Relaxed structures from a DFT study of these cases:
- an O vacancy with added F near the interface of SiO2 on Si0.75Ge0.25(001) strained to Si
- an O vacancy near the interface of SiO2 on Si0.75Ge0.25(001) strained to Si

They can include metastable forms and reference structures, such as a clean host or a free molecule. Learned potentials proposed many of the starting structures, and made any amorphous part.

A periodic cell (FGe20H6O68Si113, net moment 1 μB), relaxed in r2SCAN:
208
Lattice="10.8886 0 0 0 10.8886 0 0.5327 0.1803 30.2467" pbc="T T T"
O 8.348 2.703 0.243
O 2.834 8.192 0.163
Si 4.4 4.111 0.605
Si 1.676 7.096 0.589
Si 3.959 9.314 0.619
Si 1.291 1.264 0.681
Si 7.262 1.562 0.738
Si 7.463 7.373 0.741
Si 9.155 9.101 0.717
Si 9.468 3.771 0.821
Si 2.822 5.405 1.845
Si 8.332 5.517 1.95
Si 5.596 8.192 1.938
Si 2.836 0.034 1.957
Si 5.685 2.765 2.028
Si 0.102 8.2 1.954
Si 8.299 10.842 2.08
Si 0.063 2.591 2.166
Si 4.212 6.768 3.249
Si 4.222 1.4 3.308
Si 1.507 4.061 3.308
Si 1.477 9.549 3.327
Si 7.002 4.144 3.374
Si 9.705 6.802 3.361
Si 6.862 9.545 3.397
Si 9.618 1.27 3.503
Si 2.873 8.164 4.649
Si 2.881 2.751 4.706
Ge 5.541 5.438 4.738
Si 8.302 8.179 4.708
Si 8.31 2.748 4.769
Ge 0.142 5.402 4.752
Ge 0.127 10.811 4.834
Ge 5.511 10.905 4.779
Ge 1.518 1.388 6.142
Si 4.193 4.072 6.147
Ge 1.534 6.825 6.122
Ge 6.944 6.833 6.14
Si 4.154 9.495 6.13
Ge 6.93 1.402 6.167
Si 9.66 4.053 6.168
Si 9.612 9.47 6.185
Si 2.868 5.436 7.542
Si 8.301 5.42 7.525
Si 11.003 8.142 7.535
Si 5.538 8.186 7.529
Si 2.841 10.863 7.533
Si 8.289 10.877 7.548
Si 5.546 2.748 7.552
Si 11.01 2.717 7.558
Si 4.176 1.375 8.87
Si 9.628 1.366 8.917
Si 1.504 4.064 8.893
Si 6.939 4.08 8.901
Si 4.194 6.825 8.91
Si 9.642 6.785 8.882
Si 1.469 9.509 8.889
Si 6.907 9.53 8.894
Si 8.281 8.152 10.231
Si 2.871 2.729 10.28
Si 8.285 2.738 10.306
Ge 5.563 5.434 10.305
Ge 10.994 5.396 10.283
Si 2.836 8.19 10.287
Ge 5.514 10.901 10.282
Ge 10.982 10.851 10.306
Ge 1.516 1.366 11.686
Ge 6.867 1.417 11.715
Si 4.2 4.064 11.701
Si 9.633 4.065 11.713
Ge 1.49 6.791 11.687
Ge 6.959 6.83 11.713
Si 9.574 9.47 11.655
Si 4.149 9.559 11.691
Si 10.908 8.098 13.032
Si 5.535 8.23 13.027
Si 8.194 10.811 13.004
Si 11.017 2.711 13.06
Si 2.893 5.429 13.082
Si 8.314 5.427 13.124
Si 2.842 10.896 13.149
Si 5.514 2.781 13.188
Si 9.568 1.293 14.253
Si 1.4 9.427 14.327
Si 1.519 4.065 14.41
Si 4.243 6.876 14.398
Si 6.943 4.144 14.534
Si 9.603 6.81 14.534
Si 6.845 9.532 14.461
Si 4.158 1.412 14.578
Si 10.862 10.746 15.586
Si 8.337 2.642 15.718
Si 2.787 8.157 15.724
Ge 11.061 5.412 15.837
Si 2.994 2.981 15.943
Ge 5.756 5.765 15.893
Si 8.197 8.201 15.86
Ge 5.534 10.905 15.955
O 1.024 0.905 16.281
Si 10.036 3.62 16.99
Si 4.185 4.593 17.101
Si 1.793 6.572 17.146
Si 3.929 9.582 17.148
Si 9.387 9.746 17.105
Si 7.267 1.155 17.189
Si 0.773 2.011 17.443
O 2.282 2.629 17.431
Ge 6.813 7.25 17.604
O 8.359 10.909 17.65
O 3.002 5.595 17.661
H 2.95 10.54 17.736
O 4.99 3.886 18.312
H 9.603 3.99 18.348
O 9.999 8.981 18.412
O 6.832 2.026 18.482
O 1.083 7.215 18.454
O 11.167 1.217 18.754
Si 5.199 8.606 18.839
Si 6.3 3.417 19.131
O 7.509 4.504 19.129
O 9.556 6.435 19.147
Si 10.606 7.678 19.181
Si 7.972 6.051 19.397
O 5.884 10.052 19.364
F 4.917 6.095 20.21
Si 10.896 1.282 20.35
O 5.84 3.109 20.625
O 9.306 1.246 20.709
O 11 8.159 20.671
O 0.669 2.656 20.848
Si 5.596 10.453 20.925
O 7.786 6.341 20.984
O 0.659 10.813 20.961
O 4.587 0.82 21.09
Si 4.719 7.522 21.091
O 3.247 3.021 21.248
Si 4.694 2.38 21.496
O 3.139 7.284 21.528
O 6.994 10.974 21.548
O 1.604 5.035 21.58
O 4.947 9.149 21.6
Si 10.876 9.48 21.601
Si 8.547 0.31 21.812
Si 1.765 3.419 21.759
O 9.291 9.759 21.811
O 5.659 6.931 22.347
Si 2.427 6.158 22.421
Si 7.071 6.202 22.446
O 6.991 4.632 22.9
O 5.2 2.595 23.022
O 0.685 9.241 23.023
O 8.722 1.006 23.257
O 1.458 2.914 23.263
O 3.529 5.31 23.276
O 1.468 6.813 23.551
O 7.944 6.98 23.58
Si 6.207 3.568 23.838
H 1.913 3.333 24
Si 0.767 8.117 24.172
Si 8.085 1.254 24.709
O 7.208 2.613 24.685
O 10.203 7.696 24.695
Si 3.919 5.178 24.824
O 5.333 4.415 24.915
Si 8.7 7.235 24.97
O 7.194 10.842 25.145
O 1.562 8.732 25.424
O 2.73 4.266 25.483
O 4.019 6.61 25.557
O 9.323 1.47 25.735
O 8.72 5.828 25.799
O 8.029 8.412 25.882
O 5.491 8.826 25.924
Si 6.924 9.572 26.12
H 2.928 10.708 26.218
O 0.772 2.713 26.358
Si 4.577 7.679 26.629
Si 2.237 9.496 26.668
Si 10.176 2.25 26.849
Si 2.049 3.604 26.785
O 9.389 3.618 27.25
Si 8.985 5.193 27.254
O 3.32 8.448 27.313
O 3.139 2.657 27.515
O 5.335 4.15 27.65
O 6.945 10.187 27.636
O 5.442 6.837 27.731
O 1.643 4.799 27.793
O 1.109 9.935 27.76
O 5.365 1.445 27.967
O 10.191 6.043 27.963
O 10.386 1.192 28.075
O 7.633 5.351 28.123
Si 4.577 2.832 28.217
Si 6.042 5.455 28.321
Si 6.169 0.236 28.694
Si 0.606 5.535 28.778
Si 11.044 10.763 28.764
O 9.925 9.754 29.392
O 1.41 6.738 29.506
O 5.132 10.2 29.538
H 7.698 7.329 29.557
O 7.236 0.947 29.679
O 4.404 3.13 29.811
H 2.345 2.396 29.945
O 10.966 4.458 29.86
O 5.742 5.39 29.928
O 0.974 0.326 30.088

A periodic cell (FGe20H6O68Si113, charge -1), relaxed in r2SCAN:
208
Lattice="10.8886 0 0 0 10.8886 0 0.5327 0.1803 30.2467" pbc="T T T"
O 8.344 2.706 0.248
O 2.834 8.193 0.167
Si 4.401 4.111 0.622
Si 1.676 7.098 0.606
Si 3.957 9.315 0.634
Si 1.292 1.272 0.698
Si 9.158 9.105 0.736
Si 7.261 1.564 0.755
Si 9.462 3.774 0.836
Si 7.464 7.38 0.758
Si 2.821 5.407 1.854
Si 2.836 0.037 1.967
Si 5.685 2.767 2.04
Si 8.331 5.521 1.961
Si 0.104 8.2 1.966
Si 5.593 8.196 1.951
Si 8.297 10.846 2.091
Si 0.056 2.593 2.178
Si 4.22 1.403 3.323
Si 1.504 4.063 3.321
Si 4.211 6.769 3.265
Si 1.476 9.552 3.343
Si 7.002 4.147 3.39
Si 9.703 6.804 3.375
Si 6.859 9.549 3.412
Si 9.615 1.271 3.521
Si 2.878 2.754 4.714
Ge 5.537 5.438 4.748
Si 2.871 8.166 4.656
Si 8.299 8.182 4.715
Si 8.309 2.751 4.778
Ge 0.138 5.404 4.762
Ge 0.125 10.814 4.844
Ge 5.509 10.907 4.791
Ge 1.533 6.829 6.134
Si 4.151 9.496 6.144
Ge 1.516 1.391 6.156
Ge 6.928 1.407 6.181
Si 4.189 4.073 6.162
Si 9.656 4.054 6.183
Ge 6.942 6.836 6.152
Si 9.608 9.472 6.198
Si 2.863 5.44 7.548
Si 8.296 5.423 7.53
Si 10.998 8.146 7.54
Si 5.535 8.188 7.536
Si 2.837 10.866 7.539
Si 11.007 2.72 7.564
Si 5.541 2.75 7.558
Si 8.286 10.88 7.553
Si 4.176 1.373 8.881
Si 9.628 1.365 8.928
Si 1.503 4.064 8.903
Si 6.937 4.079 8.911
Si 4.194 6.824 8.922
Si 9.642 6.784 8.892
Si 1.467 9.508 8.898
Si 6.907 9.53 8.904
Si 8.281 8.153 10.232
Si 2.869 2.73 10.281
Si 8.283 2.738 10.305
Ge 5.56 5.432 10.307
Ge 10.99 5.396 10.286
Si 2.834 8.192 10.29
Ge 5.511 10.901 10.284
Ge 10.98 10.851 10.31
Ge 1.519 1.363 11.695
Ge 6.872 1.411 11.721
Si 4.2 4.059 11.708
Si 9.634 4.059 11.718
Ge 1.491 6.789 11.694
Ge 6.96 6.828 11.718
Si 9.576 9.465 11.663
Si 4.151 9.556 11.699
Si 10.907 8.095 13.036
Si 5.536 8.227 13.025
Si 8.194 10.809 13.004
Si 11.014 2.709 13.057
Si 2.894 5.426 13.082
Si 8.313 5.424 13.121
Si 5.514 2.775 13.185
Si 2.844 10.893 13.151
Si 9.58 1.278 14.257
Si 1.408 9.416 14.334
Si 1.524 4.056 14.412
Si 4.253 6.867 14.399
Si 6.948 4.134 14.533
Si 9.604 6.802 14.538
Si 6.851 9.524 14.464
Si 4.168 1.402 14.586
Si 10.87 10.736 15.589
Si 8.339 2.631 15.711
Si 2.796 8.146 15.723
Ge 11.064 5.407 15.833
Si 2.997 2.973 15.938
Ge 5.758 5.75 15.893
Si 8.199 8.194 15.862
Ge 5.538 10.892 15.957
O 1.032 0.886 16.299
Si 10.039 3.611 16.981
Si 4.189 4.581 17.095
Si 1.8 6.561 17.141
Si 9.392 9.737 17.097
Si 7.273 1.144 17.184
Si 3.943 9.559 17.16
Si 0.776 2.008 17.441
O 2.284 2.626 17.432
Ge 6.821 7.232 17.602
O 3.007 5.584 17.662
H 2.965 10.519 17.744
O 8.37 10.903 17.653
O 4.992 3.873 18.312
H 9.606 3.978 18.34
O 10 8.97 18.412
O 6.837 2.014 18.482
O 1.091 7.206 18.453
O 11.172 1.23 18.766
Si 5.21 8.582 18.851
Si 6.303 3.405 19.126
O 7.515 4.488 19.137
O 9.566 6.42 19.15
Si 10.611 7.668 19.173
Si 7.978 6.039 19.389
O 5.891 10.035 19.379
F 4.89 6.056 20.227
Si 10.894 1.278 20.356
O 5.843 3.099 20.623
O 9.303 1.237 20.715
O 11.001 8.15 20.668
O 0.661 2.647 20.88
Si 5.59 10.439 20.934
O 7.798 6.329 20.982
O 0.656 10.806 20.963
O 4.587 0.814 21.093
Si 4.719 7.519 21.067
O 3.245 3.013 21.252
Si 4.696 2.373 21.492
O 3.138 7.282 21.528
O 1.606 5.028 21.594
O 4.931 9.148 21.616
Si 10.875 9.47 21.596
O 6.989 10.963 21.564
Si 8.544 0.298 21.815
Si 1.768 3.413 21.773
O 9.29 9.749 21.814
O 5.665 6.934 22.331
Si 2.435 6.157 22.422
Si 7.071 6.199 22.437
O 6.988 4.63 22.9
O 5.2 2.591 23.021
O 0.687 9.232 23.02
O 8.726 0.994 23.261
O 1.476 2.913 23.283
O 3.536 5.309 23.281
O 1.478 6.809 23.56
O 7.937 6.973 23.582
Si 6.206 3.564 23.836
H 1.928 3.348 24.014
Si 0.767 8.112 24.17
Si 8.091 1.252 24.712
O 7.211 2.61 24.681
O 10.2 7.689 24.685
Si 3.924 5.178 24.828
O 5.333 4.404 24.919
Si 8.698 7.231 24.969
O 7.201 10.843 25.158
O 1.553 8.731 25.428
O 2.73 4.276 25.495
O 4.033 6.611 25.557
O 9.332 1.477 25.732
O 8.722 5.827 25.802
O 8.033 8.411 25.883
O 5.495 8.828 25.938
Si 6.93 9.572 26.133
H 2.926 10.7 26.219
O 0.777 2.718 26.372
Si 4.581 7.677 26.637
Si 2.232 9.491 26.672
Si 2.056 3.608 26.8
Si 10.179 2.251 26.856
O 9.387 3.618 27.252
Si 8.99 5.195 27.259
O 3.316 8.441 27.312
O 3.151 2.659 27.515
O 6.952 10.186 27.648
O 5.35 4.146 27.657
O 5.441 6.833 27.74
O 1.653 4.797 27.814
O 1.106 9.934 27.763
O 5.37 1.441 27.975
O 10.203 6.041 27.958
O 10.383 1.187 28.075
O 7.639 5.36 28.128
Si 4.587 2.832 28.228
Si 6.048 5.454 28.334
Si 6.173 0.234 28.71
Si 0.609 5.536 28.793
Si 11.046 10.764 28.774
O 9.931 9.757 29.405
O 1.409 6.74 29.517
O 5.133 10.196 29.546
H 7.7 7.338 29.571
O 7.238 0.949 29.69
O 4.41 3.132 29.817
O 10.956 4.458 29.865
O 5.747 5.387 29.938
H 2.348 2.411 29.968
O 0.987 0.337 30.083

A periodic cell (FGe20H6O68Si113, charge +1), relaxed in r2SCAN:
208
Lattice="10.8886 0 0 0 10.8886 0 0.5327 0.1803 30.2467" pbc="T T T"
O 2.813 8.195 0.149
O 8.326 2.711 0.248
Si 4.396 4.115 0.623
Si 1.656 7.1 0.595
Si 3.93 9.321 0.628
Si 1.269 1.3 0.689
Si 9.139 9.116 0.737
Si 7.246 1.575 0.772
Si 9.44 3.784 0.834
Si 7.45 7.388 0.755
Si 2.813 5.417 1.845
Si 5.578 8.21 1.942
Si 2.807 0.044 1.955
Si 8.317 5.531 1.961
Si 0.091 8.207 1.959
Si 5.67 2.774 2.051
Si 8.289 10.855 2.097
Si 0.043 2.614 2.178
Si 4.202 1.403 3.318
Si 1.5 4.074 3.319
Si 4.203 6.779 3.26
Si 1.464 9.556 3.34
Si 6.993 4.157 3.393
Si 9.695 6.811 3.373
Si 6.849 9.554 3.41
Si 9.611 1.282 3.521
Si 2.872 2.762 4.711
Ge 5.532 5.451 4.746
Si 2.868 8.176 4.653
Si 8.293 8.19 4.713
Si 8.306 2.761 4.778
Ge 0.136 5.415 4.758
Ge 0.121 10.823 4.842
Ge 5.5 10.914 4.786
Ge 1.533 6.837 6.13
Si 4.152 9.503 6.145
Ge 1.518 1.397 6.154
Ge 6.925 1.412 6.174
Si 4.189 4.079 6.158
Si 9.659 4.063 6.181
Ge 6.943 6.842 6.151
Si 9.607 9.479 6.194
Si 2.865 5.447 7.542
Si 8.302 5.432 7.529
Si 5.541 8.195 7.536
Si 11.002 8.155 7.535
Si 2.842 10.876 7.539
Si 8.288 10.889 7.548
Si 11.012 2.727 7.562
Si 5.546 2.759 7.553
Si 4.185 1.384 8.88
Si 9.635 1.37 8.922
Si 1.512 4.07 8.902
Si 6.947 4.083 8.908
Si 4.198 6.828 8.916
Si 9.652 6.793 8.89
Si 1.474 9.515 8.896
Si 6.917 9.536 8.904
Si 8.299 8.164 10.233
Si 2.883 2.742 10.283
Si 8.299 2.746 10.302
Ge 5.567 5.436 10.299
Ge 11.002 5.404 10.282
Si 2.843 8.196 10.285
Ge 5.522 10.91 10.279
Ge 10.991 10.86 10.306
Ge 1.534 1.37 11.688
Ge 6.891 1.413 11.716
Si 4.218 4.07 11.716
Si 9.655 4.064 11.716
Ge 1.508 6.79 11.694
Ge 6.972 6.83 11.702
Si 9.599 9.472 11.667
Si 4.162 9.561 11.688
Si 10.935 8.1 13.04
Si 5.555 8.234 13.006
Si 8.223 10.822 13.007
Si 11.046 2.723 13.058
Si 2.913 5.438 13.096
Si 8.324 5.43 13.104
Si 2.853 10.891 13.141
Si 5.536 2.775 13.181
Si 9.617 1.289 14.256
Si 1.427 9.426 14.349
Si 1.556 4.059 14.431
Si 4.275 6.901 14.403
Si 6.869 9.521 14.448
Si 6.98 4.132 14.523
Si 9.62 6.796 14.519
Si 4.178 1.397 14.565
Si 10.894 10.752 15.6
Si 8.399 2.657 15.709
Ge 11.074 5.423 15.825
Si 2.825 8.168 15.759
Si 8.252 8.225 15.842
Si 3.036 2.947 15.944
Ge 5.761 5.732 15.878
Ge 5.596 10.929 15.93
O 1.078 0.873 16.323
Si 10.094 3.62 16.999
Si 4.201 4.567 17.099
Si 1.801 6.561 17.133
Si 9.418 9.758 17.116
Si 7.326 1.173 17.151
Si 3.982 9.659 17.17
Si 0.83 2.008 17.451
O 2.348 2.595 17.458
O 2.954 5.508 17.617
Ge 6.966 7.153 17.583
O 8.355 10.892 17.695
H 3.051 10.535 17.932
O 5.016 3.986 18.393
H 9.653 3.966 18.364
O 10.005 8.971 18.436
O 6.804 2.008 18.455
O 1.144 7.227 18.472
Si 5.129 8.274 18.632
O 0.334 1.224 18.78
Si 6.318 3.392 19.131
O 7.55 4.458 19.223
O 9.646 6.419 19.214
Si 10.669 7.695 19.193
F 4.354 7.002 19.256
Si 8.076 5.997 19.425
O 5.18 8.97 20.308
Si 10.921 1.318 20.357
O 5.836 3.023 20.62
O 9.318 1.227 20.685
O 11.086 8.21 20.676
O 0.641 2.726 20.853
O 7.874 6.306 21.019
O 0.704 10.88 21.025
O 4.598 0.736 21.149
O 3.232 2.951 21.239
O 7.053 10.725 21.234
Si 5.518 10.345 21.357
Si 4.684 2.345 21.506
O 1.747 5.109 21.482
Si 10.952 9.515 21.63
Si 8.546 0.263 21.739
Si 1.774 3.478 21.727
O 3.161 7.483 21.737
Si 4.668 8.015 21.748
O 9.363 9.767 21.867
O 5.642 6.817 22.07
Si 7.087 6.148 22.422
Si 2.416 6.201 22.474
O 5.001 9.387 22.581
O 6.922 4.602 22.871
O 5.186 2.549 23.029
O 0.785 9.248 23.039
O 8.444 1.008 23.149
O 1.429 3.073 23.244
O 3.548 5.39 23.3
O 1.37 6.771 23.548
O 7.718 7.012 23.625
Si 6.168 3.547 23.863
H 1.878 3.462 24.004
Si 0.689 8.1 24.174
O 10.053 7.743 24.481
Si 8.032 1.251 24.693
O 7.175 2.626 24.717
O 5.296 4.41 24.909
Si 3.896 5.198 24.87
Si 8.61 7.257 24.963
O 7.164 10.844 25.162
O 2.69 4.293 25.477
O 1.414 8.594 25.506
O 9.359 1.479 25.587
O 4.03 6.642 25.556
O 8.716 5.843 25.749
O 7.999 8.429 25.902
O 5.465 8.845 25.959
H 2.815 10.619 26.082
Si 6.896 9.591 26.171
O 0.763 2.713 26.336
Si 4.556 7.697 26.675
Si 2.151 9.451 26.671
Si 10.153 2.241 26.781
Si 2.031 3.602 26.799
O 9.342 3.604 27.148
Si 8.973 5.187 27.213
O 3.271 8.445 27.314
O 3.144 2.66 27.484
O 5.314 4.17 27.635
O 6.94 10.211 27.666
O 1.636 4.791 27.804
O 5.417 6.845 27.756
O 1.067 9.95 27.76
O 10.195 6.021 27.902
O 10.306 1.165 27.987
O 5.363 1.459 27.961
O 7.619 5.365 28.065
Si 4.572 2.844 28.221
Si 6.035 5.456 28.333
Si 6.146 0.256 28.73
Si 0.585 5.534 28.782
Si 10.992 10.788 28.759
O 9.896 9.777 29.402
O 1.382 6.74 29.503
O 5.096 10.207 29.531
H 7.697 7.338 29.566
O 7.207 0.963 29.71
O 4.4 3.146 29.805
O 10.911 4.458 29.837
O 5.766 5.375 29.934
O 0.932 0.418 30.037
H 2.35 2.446 29.98

A periodic cell (FGe20H6O68Si113, charge +1), relaxed in r2SCAN:
208
Lattice="10.8886 0 0 0 10.8886 0 0.5327 0.1803 30.2467" pbc="T T T"
O 2.807 8.196 0.153
O 8.325 2.709 0.251
Si 4.406 4.108 0.626
Si 1.654 7.093 0.588
Si 3.923 9.323 0.627
Si 1.259 1.309 0.694
Si 7.447 7.383 0.749
Si 9.143 9.107 0.733
Si 7.248 1.568 0.77
Si 9.435 3.779 0.846
Si 2.813 5.412 1.838
Si 5.574 8.209 1.936
Si 2.799 0.046 1.953
Si 8.31 5.531 1.964
Si 0.091 8.201 1.957
Si 5.676 2.771 2.056
Si 8.293 10.851 2.092
Si 10.923 2.611 2.192
Si 4.196 1.408 3.312
Si 1.495 4.079 3.315
Si 4.197 6.78 3.253
Si 1.458 9.558 3.337
Si 6.99 4.158 3.398
Si 9.69 6.814 3.371
Si 6.846 9.557 3.4
Si 9.601 1.279 3.527
Si 2.863 8.179 4.648
Si 2.868 2.77 4.705
Ge 5.525 5.458 4.743
Si 8.29 8.199 4.707
Ge 5.496 0.03 4.775
Si 8.3 2.763 4.782
Ge 0.132 5.42 4.754
Ge 0.118 10.824 4.842
Ge 1.509 1.409 6.145
Ge 1.525 6.843 6.127
Ge 6.935 6.856 6.142
Si 4.145 9.514 6.132
Ge 6.914 1.416 6.172
Si 4.179 4.09 6.154
Si 9.653 4.072 6.176
Si 9.601 9.486 6.192
Si 5.534 2.767 7.546
Si 8.294 5.447 7.515
Si 2.858 5.458 7.542
Si 5.536 8.215 7.524
Si 10.995 8.162 7.533
Si 2.835 10.888 7.524
Si 8.284 10.899 7.546
Si 11.008 2.741 7.556
Si 4.166 1.397 8.871
Si 9.627 1.391 8.915
Si 1.5 4.084 8.903
Si 6.936 4.099 8.887
Si 9.64 6.802 8.886
Si 4.194 6.854 8.901
Si 1.47 9.53 8.88
Si 6.911 9.55 8.9
Si 8.282 8.167 10.231
Si 2.864 2.749 10.283
Si 8.296 2.784 10.287
Ge 10.992 5.423 10.284
Ge 5.557 5.455 10.272
Si 2.842 8.222 10.272
Ge 5.52 10.941 10.265
Ge 10.98 10.868 10.287
Si 9.587 9.486 11.646
Ge 1.501 1.379 11.688
Ge 6.875 1.472 11.691
Si 4.194 4.111 11.684
Si 9.642 4.09 11.727
Ge 1.498 6.826 11.678
Ge 6.97 6.81 11.701
Si 4.178 9.582 11.67
Si 8.211 10.868 12.947
Si 10.926 8.131 13.033
Si 5.542 8.214 12.982
Si 11.004 2.728 13.068
Si 2.884 5.46 13.073
Si 2.859 10.904 13.117
Si 5.555 2.885 13.151
Si 8.336 5.455 13.153
Si 9.564 1.292 14.27
Si 1.442 9.432 14.337
Si 1.506 4.098 14.405
Si 4.248 6.895 14.394
Si 6.926 9.508 14.361
Si 4.134 1.559 14.476
Si 6.955 4.211 14.598
Si 9.643 6.846 14.56
Ge 5.255 10.704 15.561
Si 10.955 10.813 15.562
Si 8.288 2.599 15.746
Si 2.714 8.044 15.744
Si 3.001 3.054 15.915
Ge 11.027 5.376 15.877
Ge 5.772 5.905 15.949
Si 8.324 8.346 15.872
O 1.079 1.04 16.21
Si 10.002 3.587 17.047
Si 4.245 4.613 17.082
Si 3.742 9.624 17.055
Si 1.786 6.459 17.203
Si 9.601 9.833 17.15
O 6.242 0.148 17.326
O 2.322 2.713 17.425
Si 7.542 1.212 17.484
Si 0.831 2.053 17.457
Ge 6.878 7.532 17.605
H 2.807 10.66 17.558
O 3.043 5.544 17.724
O 8.721 0.159 17.856
O 5.085 3.796 18.218
Si 5.704 9.631 18.282
H 9.542 3.991 18.39
O 10.193 8.992 18.417
O 1.133 7.094 18.547
O 7.136 2.169 18.722
O 0.474 1.169 18.762
Si 6.376 3.542 19.148
O 7.444 4.757 19.09
O 9.527 6.541 19.227
Si 10.69 7.681 19.234
Si 7.931 6.27 19.444
F 4.877 7.068 19.901
Si 11.012 1.204 20.343
O 5.815 3.345 20.629
Si 5.666 10.394 20.57
O 9.416 1.121 20.655
O 11.099 8.139 20.724
O 4.853 0.877 20.851
O 0.702 2.597 20.885
O 7.681 6.478 21.038
O 0.798 10.764 20.996
O 7.174 10.609 21.097
O 3.278 2.905 21.27
O 4.891 9.189 21.348
Si 4.786 2.395 21.438
Si 4.585 7.607 21.376
O 1.634 4.951 21.611
Si 8.592 0.188 21.707
O 3.051 7.261 21.7
Si 11.023 9.448 21.678
Si 1.806 3.331 21.801
O 9.451 9.731 21.952
O 5.543 6.847 22.408
Si 2.346 6.061 22.546
Si 7.033 6.217 22.51
O 6.992 4.643 22.912
O 5.305 2.523 22.965
O 8.413 0.977 23.092
O 0.88 9.17 23.069
O 1.511 2.83 23.301
O 3.504 5.256 23.337
O 1.354 6.677 23.649
O 7.796 7.05 23.653
Si 6.232 3.536 23.843
H 1.946 3.239 24.058
Si 0.741 8.055 24.232
Si 8.056 1.218 24.649
O 10.101 7.771 24.583
O 7.23 2.61 24.707
O 5.328 4.352 24.903
Si 3.922 5.13 24.89
Si 8.652 7.26 25.009
O 7.199 10.818 25.162
O 9.4 1.44 25.53
O 2.738 4.224 25.533
O 1.493 8.571 25.541
O 4.055 6.582 25.569
O 8.73 5.825 25.765
O 5.492 8.812 25.929
O 8.028 8.41 25.967
H 2.873 10.609 26.137
Si 6.915 9.571 26.172
O 0.783 2.671 26.343
Si 10.165 2.195 26.745
Si 4.596 7.66 26.657
Si 2.214 9.429 26.708
Si 2.041 3.555 26.833
O 9.356 3.557 27.126
Si 8.982 5.139 27.212
O 3.335 8.416 27.337
O 3.127 2.605 27.552
O 5.283 4.159 27.644
O 5.476 6.827 27.741
O 6.928 10.192 27.67
O 1.638 4.752 27.829
O 1.122 9.921 27.799
O 10.302 1.11 27.949
O 10.193 5.977 27.917
O 5.382 1.454 27.962
O 7.63 5.287 28.077
Si 4.572 2.822 28.24
Si 6.048 5.428 28.328
Si 6.15 0.245 28.729
Si 0.59 5.51 28.791
Si 11.01 10.768 28.75
O 9.917 9.755 29.402
O 1.382 6.73 29.5
O 5.089 10.213 29.539
H 7.699 7.322 29.561
O 7.212 0.945 29.717
O 4.425 3.117 29.829
O 10.926 4.452 29.87
O 5.769 5.365 29.932
O 0.918 0.443 30.033
H 2.35 2.474 30.011
